Relaxed structures from a DFT study of monolayer H-MoTe2 on a polar monolayer of CuInP2S6; √3×√3 on 1×1 cells, rotated by 30°, the polar layer strained to fit

They can include metastable forms, forms that only their symmetry keeps from distorting, and reference structures, such as a clean host or a free molecule. Many lattices were held, and may come from another functional.

A free-standing sheet (1 Mo and 2 Te atoms), relaxed in r2SCAN+rVV10 with the lattice free:
3
Lattice="3.0624 -1.7681 0 3.0624 1.7681 0 0 0 18" pbc="T T F"
Te 0 0 7.202
Mo 2.042 0 9
Te 0 0 10.798

A free-standing sheet (1 Cu, 1 In, 2 P and 6 S atoms), relaxed in r2SCAN+rVV10:
10
Lattice="5.3043 -3.0624 0 5.3043 3.0624 0 0 0 18" pbc="T T F"
S 5.229 -1.114 7.325
S 1.725 -0.909 7.325
S 3.654 2.023 7.325
P 0 0 7.845
In 7.072 0 8.759
P 0 0 10.072
Cu 3.536 0 10.359
S 6.935 -1.965 10.674
S 8.843 0.864 10.674
S 5.439 1.102 10.674

A free-standing sheet (1 Mo and 2 Te atoms), relaxed in rev-vdW-DF2 with the lattice free:
3
Lattice="3.0509 -1.7614 0 3.0509 1.7614 0 0 0 18" pbc="T T F"
Te 0 0 7.184
Mo 2.034 0 9
Te 0 0 10.816

A free-standing sheet (1 Cu, 1 In, 2 P and 6 S atoms), relaxed in rev-vdW-DF2:
10
Lattice="5.2843 -3.0509 0 5.2843 3.0509 0 0 0 18" pbc="T T F"
S 5.166 -1.089 7.305
S 1.758 -0.878 7.305
S 3.645 1.968 7.305
P 0 0 7.83
In 7.046 0 8.731
P 0 0 10.079
Cu 3.523 0 10.393
S 6.911 -1.927 10.695
S 8.782 0.846 10.695
S 5.445 1.08 10.695

A free-standing sheet (1 Cu, 1 In, 3 Mo, 2 P, 6 S and 6 Te atoms), loosely relaxed in rev-vdW-DF2:
19
Lattice="5.2843 -3.0509 0 5.2843 3.0509 0 0 0 25" pbc="T T F"
S 5.41 -1.089 7.054
S 8.807 -0.871 7.054
S 6.92 1.961 7.054
P 7.046 0 7.578
In 3.523 0 8.472
P 7.046 0 9.831
Cu 0 0 10.178
S 3.384 -1.918 10.449
S 5.254 0.839 10.449
S 1.931 1.079 10.449
Te 3.526 -2.035 14.313
Te 1.759 1.015 14.313
Te 5.284 1.02 14.313
Mo 0 0 16.134
Mo 3.523 0 16.129
Mo 7.046 0 16.129
Te 3.522 -2.033 17.946
Te 1.763 1.018 17.946
Te 5.284 1.016 17.946

A free-standing sheet (1 Cu, 1 In, 3 Mo, 2 P, 6 S and 6 Te atoms), loosely relaxed in rev-vdW-DF2:
19
Lattice="5.2843 -3.0509 0 5.2843 3.0509 0 0 0 25" pbc="T T F"
S 5.411 -1.089 7.323
S 8.806 -0.871 7.323
S 6.92 1.96 7.323
P 7.046 0 7.848
In 3.523 0 8.738
P 7.046 0 10.103
Cu 0 0 10.45
S 3.389 -1.918 10.718
S 5.251 0.843 10.718
S 1.929 1.075 10.718
Te 1.757 -1.015 14.041
Te 5.284 -1.022 14.041
Te 3.527 2.036 14.041
Mo 3.522 -2.034 15.858
Mo 1.762 1.018 15.858
Mo 5.284 1.016 15.858
Te 1.761 -1.016 17.673
Te 5.284 -1.018 17.673
Te 3.524 2.034 17.673

A free-standing sheet (1 Cu, 1 In, 3 Mo, 2 P, 6 S and 6 Te atoms), loosely relaxed in rev-vdW-DF2:
19
Lattice="5.2843 -3.0509 0 5.2843 3.0509 0 0 0 25" pbc="T T F"
S 5.413 -1.09 7.293
S 8.806 -0.87 7.293
S 6.919 1.959 7.293
P 7.046 0 7.821
In 3.523 0 8.695
P 7.046 0 10.075
Cu 0 0 10.572
S 3.377 -1.907 10.692
S 5.247 0.827 10.692
S 1.945 1.08 10.692
Te 0 0 14.058
Te 3.523 0 14.057
Te 7.046 0 14.061
Mo 1.763 -1.016 15.874
Mo 5.283 -1.016 15.874
Mo 3.523 2.032 15.874
Te 0 0 17.689
Te 3.523 0 17.691
Te 7.046 0 17.689

A free-standing sheet (1 Cu, 1 In, 3 Mo, 2 P, 6 S and 6 Te atoms), loosely relaxed in rev-vdW-DF2:
19
Lattice="5.2843 -3.0509 0 5.2843 3.0509 0 0 0 25" pbc="T T F"
S 5.411 -1.089 7.307
S 8.806 -0.871 7.307
S 6.919 1.96 7.307
P 7.046 0 7.832
In 3.523 0 8.723
P 7.046 0 10.087
Cu 0 0 10.418
S 3.389 -1.919 10.702
S 5.252 0.844 10.702
S 1.927 1.075 10.702
Te 1.754 -1.013 14.061
Te 5.284 -1.025 14.061
Te 3.53 2.038 14.061
Mo 0 0 15.883
Mo 3.523 0 15.873
Mo 7.046 0 15.873
Te 1.764 -1.018 17.693
Te 5.284 -1.014 17.693
Te 3.52 2.032 17.693

A free-standing sheet (1 Cu, 1 In, 3 Mo, 2 P, 6 S and 6 Te atoms), loosely relaxed in rev-vdW-DF2:
19
Lattice="5.2843 -3.0509 0 5.2843 3.0509 0 0 0 25" pbc="T T F"
S 5.411 -1.089 7.053
S 8.807 -0.871 7.053
S 6.92 1.961 7.053
P 7.046 0 7.577
In 3.523 0 8.47
P 7.046 0 9.83
Cu 0 0 10.18
S 3.384 -1.918 10.448
S 5.253 0.838 10.448
S 1.932 1.08 10.448
Te 7.044 -2.034 14.314
Te 5.285 1.019 14.314
Te 8.808 1.016 14.314
Mo 1.762 -1.017 16.132
Mo 5.284 -1.017 16.132
Mo 3.523 2.034 16.132
Te 3.523 -2.034 17.947
Te 1.761 1.017 17.947
Te 5.284 1.017 17.947

A free-standing sheet (1 Cu, 1 In, 3 Mo, 2 P, 6 S and 6 Te atoms), relaxed in r2SCAN+rVV10:
19
Lattice="5.3043 -3.0624 0 5.3043 3.0624 0 0 0 25" pbc="T T F"
S 5.428 -1.046 7.329
S 8.8 -0.901 7.329
S 6.989 1.947 7.329
P 7.072 0 7.852
In 3.536 0 8.74
P 7.072 0 10.081
Cu 0 0 10.567
S 3.389 -1.947 10.683
S 5.296 0.846 10.683
S 1.924 1.101 10.683
Te 0 0 14.053
Te 3.536 0 14.054
Te 7.072 0 14.065
Mo 3.539 -2.038 15.855
Mo 1.77 1.017 15.855
Mo 5.3 1.021 15.855
Te 7.072 0 17.65
Te 0 0 17.653
Te 3.536 0 17.656

A free-standing sheet (1 Cu, 1 In, 3 Mo, 2 P, 6 S and 6 Te atoms), loosely relaxed in rev-vdW-DF2:
19
Lattice="5.2843 -3.0509 0 5.2843 3.0509 0 0 0 25" pbc="T T F"
S 3.682 -1.97 7.315
S 1.737 0.847 7.315
S 5.149 1.123 7.315
Cu 7.046 0 7.623
P 3.523 0 7.928
In 0 0 9.282
P 3.523 0 10.185
S 8.682 -1.085 10.715
S 5.288 -0.875 10.715
S 7.167 1.96 10.715
Te 7.042 -2.03 14.052
Te 5.289 1.018 14.052
Te 8.806 1.012 14.052
Mo 0 0 15.869
Mo 3.523 0 15.864
Mo 7.046 0 15.87
Te 3.523 -2.032 17.684
Te 1.763 1.016 17.684
Te 5.283 1.017 17.684

A free-standing sheet (1 Cu, 1 In, 3 Mo, 2 P, 6 S and 6 Te atoms), loosely relaxed in rev-vdW-DF2:
19
Lattice="5.2843 -3.0509 0 5.2843 3.0509 0 0 0 25" pbc="T T F"
S 3.683 -1.97 7.039
S 1.737 0.846 7.039
S 5.149 1.123 7.039
Cu 7.046 0 7.345
P 3.523 0 7.656
In 0 0 9.002
P 3.523 0 9.91
S 1.882 -1.081 10.439
S 5.28 -0.881 10.439
S 3.407 1.962 10.439
Te 5.285 -1.017 14.33
Te 8.807 -1.017 14.33
Te 7.046 2.033 14.33
Mo 3.523 -2.034 16.148
Mo 1.762 1.017 16.148
Mo 5.284 1.017 16.148
Te 1.761 -1.017 17.963
Te 5.284 -1.017 17.963
Te 3.523 2.034 17.963

A free-standing sheet (1 Cu, 1 In, 3 Mo, 2 P, 6 S and 6 Te atoms), loosely relaxed in rev-vdW-DF2:
19
Lattice="5.2843 -3.0509 0 5.2843 3.0509 0 0 0 25" pbc="T T F"
S 3.683 -1.969 7.312
S 1.738 0.846 7.312
S 5.148 1.123 7.312
Cu 7.046 0 7.619
P 3.523 0 7.929
In 0 0 9.276
P 3.523 0 10.184
S 8.684 -1.085 10.71
S 5.287 -0.877 10.71
S 7.166 1.962 10.71
Te 0 0 14.04
Te 7.046 0 14.047
Te 3.523 0 14.062
Mo 5.288 -1.021 15.866
Mo 8.809 -1.012 15.866
Mo 7.041 2.033 15.866
Te 0 0 17.684
Te 3.523 0 17.678
Te 7.046 0 17.683

A free-standing sheet (1 Cu, 1 In, 3 Mo, 2 P, 6 S and 6 Te atoms), loosely relaxed in rev-vdW-DF2:
19
Lattice="5.2843 -3.0509 0 5.2843 3.0509 0 0 0 25" pbc="T T F"
S 3.683 -1.97 7.038
S 1.737 0.847 7.038
S 5.149 1.123 7.038
Cu 7.046 0 7.344
P 3.523 0 7.655
In 0 0 9.001
P 3.523 0 9.909
S 1.881 -1.081 10.438
S 5.28 -0.881 10.438
S 3.407 1.962 10.438
Te 5.286 -1.017 14.331
Te 8.806 -1.016 14.331
Te 7.045 2.032 14.331
Mo 0 0 16.148
Mo 3.523 0 16.147
Mo 7.046 0 16.15
Te 1.762 -1.016 17.964
Te 5.284 -1.017 17.964
Te 3.523 2.033 17.964

A free-standing sheet (1 Cu, 1 In, 3 Mo, 2 P, 6 S and 6 Te atoms), loosely relaxed in rev-vdW-DF2:
19
Lattice="5.2843 -3.0509 0 5.2843 3.0509 0 0 0 25" pbc="T T F"
S 3.683 -1.969 7.288
S 1.737 0.846 7.288
S 5.148 1.123 7.288
Cu 7.046 0 7.593
P 3.523 0 7.904
In 0 0 9.252
P 3.523 0 10.158
S 1.882 -1.087 10.686
S 5.285 -0.878 10.686
S 3.402 1.964 10.686
Te 0 0 14.072
Te 3.523 0 14.086
Te 7.046 0 14.077
Mo 7.043 -2.033 15.893
Mo 5.286 1.019 15.893
Mo 8.808 1.014 15.893
Te 0 0 17.711
Te 3.523 0 17.708
Te 7.046 0 17.71

A free-standing sheet (1 Cu, 1 In, 3 Mo, 2 P, 6 S and 6 Te atoms), relaxed in r2SCAN+rVV10:
19
Lattice="5.3043 -3.0624 0 5.3043 3.0624 0 0 0 25" pbc="T T F"
S 3.67 -1.961 7.331
S 1.771 0.865 7.331
S 5.168 1.096 7.331
Cu 7.072 0 7.656
P 3.536 0 7.93
In 0 0 9.247
P 3.536 0 10.161
S 1.888 -1.049 10.68
S 5.269 -0.903 10.68
S 3.452 1.952 10.68
Te 7.07 -2.04 14.078
Te 5.307 1.022 14.078
Te 8.84 1.018 14.078
Mo 1.769 -1.021 15.877
Mo 5.304 -1.02 15.877
Mo 3.536 2.041 15.877
Te 3.536 -2.042 17.674
Te 1.768 1.021 17.674
Te 5.305 1.021 17.674

A free-standing sheet (1 Cu, 1 In, 3 Mo, 2 P, 6 S and 6 Te atoms), relaxed in rev-vdW-DF2:
19
Lattice="5.2843 -3.0509 0 5.2843 3.0509 0 0 0 25" pbc="T T F"
S 5.414 -1.091 7.327
S 8.807 -0.868 7.327
S 6.916 1.959 7.327
P 7.046 0 7.854
In 3.523 0 8.726
P 7.046 0 10.107
Cu 0 0 10.65
S 3.375 -1.904 10.724
S 5.246 0.824 10.724
S 1.948 1.08 10.724
Te 0 0 14.014
Te 3.523 0 14.012
Te 7.046 0 14.023
Mo 3.524 -2.029 15.833
Mo 1.765 1.014 15.833
Mo 5.28 1.016 15.833
Te 0 0 17.647
Te 7.046 0 17.645
Te 3.523 0 17.652

A free-standing sheet (1 Cu, 1 In, 3 Mo, 2 P, 6 S and 6 Te atoms), relaxed in rev-vdW-DF2:
19
Lattice="5.2843 -3.0509 0 5.2843 3.0509 0 0 0 25" pbc="T T F"
S 3.683 -1.97 7.338
S 1.737 0.846 7.338
S 5.149 1.124 7.338
Cu 7.046 0 7.645
P 3.523 0 7.952
In 0 0 9.306
P 3.523 0 10.207
S 8.681 -1.086 10.736
S 5.288 -0.874 10.736
S 7.168 1.959 10.736
Te 7.043 -2.032 14.026
Te 5.287 1.018 14.026
Te 8.807 1.014 14.026
Mo 1.763 -1.017 15.844
Mo 5.284 -1.016 15.844
Mo 3.522 2.033 15.844
Te 7.045 -2.034 17.659
Te 5.285 1.017 17.659
Te 8.807 1.016 17.659

A free-standing sheet (1 Mo and 2 Te atoms), relaxed in optB86b-vdW with the lattice free:
3
Lattice="3.047 -1.7592 0 3.047 1.7592 0 0 0 18" pbc="T T F"
Te 0 0 7.183
Mo 2.031 0 9
Te 0 0 10.817

A free-standing sheet (1 Cu, 1 In, 2 P and 6 S atoms), relaxed in optB86b-vdW:
10
Lattice="5.2776 -3.047 0 5.2776 3.047 0 0 0 18" pbc="T T F"
S 5.159 -1.085 7.306
S 1.758 -0.878 7.306
S 3.638 1.963 7.306
P 0 0 7.83
In 7.037 0 8.735
P 0 0 10.077
Cu 3.518 0 10.371
S 6.904 -1.924 10.694
S 8.769 0.847 10.694
S 5.437 1.077 10.694

A free-standing sheet (1 Cu, 1 In, 3 Mo, 2 P, 6 S and 6 Te atoms), relaxed in optB86b-vdW:
19
Lattice="5.2776 -3.047 0 5.2776 3.047 0 0 0 25" pbc="T T F"
S 5.405 -1.091 7.325
S 8.798 -0.868 7.325
S 6.908 1.959 7.325
P 7.037 0 7.851
In 3.518 0 8.726
P 7.037 0 10.103
Cu 0 0 10.626
S 3.372 -1.901 10.72
S 5.238 0.824 10.72
S 1.945 1.077 10.72
Te 0 0 14.013
Te 3.518 0 14.013
Te 7.037 0 14.023
Mo 3.52 -2.027 15.834
Mo 1.762 1.012 15.834
Mo 5.273 1.015 15.834
Te 0 0 17.649
Te 7.037 0 17.647
Te 3.518 0 17.653

A free-standing sheet (1 Cu, 1 In, 3 Mo, 2 P, 6 S and 6 Te atoms), relaxed in optB86b-vdW:
19
Lattice="5.2776 -3.047 0 5.2776 3.047 0 0 0 25" pbc="T T F"
S 3.677 -1.969 7.338
S 1.733 0.847 7.338
S 5.144 1.122 7.338
Cu 7.037 0 7.665
P 3.518 0 7.951
In 0 0 9.3
P 3.518 0 10.204
S 8.67 -1.082 10.732
S 5.283 -0.874 10.732
S 7.157 1.956 10.732
Te 7.034 -2.03 14.025
Te 5.28 1.017 14.025
Te 8.796 1.013 14.025
Mo 1.76 -1.016 15.844
Mo 5.277 -1.015 15.844
Mo 3.518 2.03 15.844
Te 3.519 -2.032 17.66
Te 1.759 1.016 17.66
Te 5.278 1.016 17.66
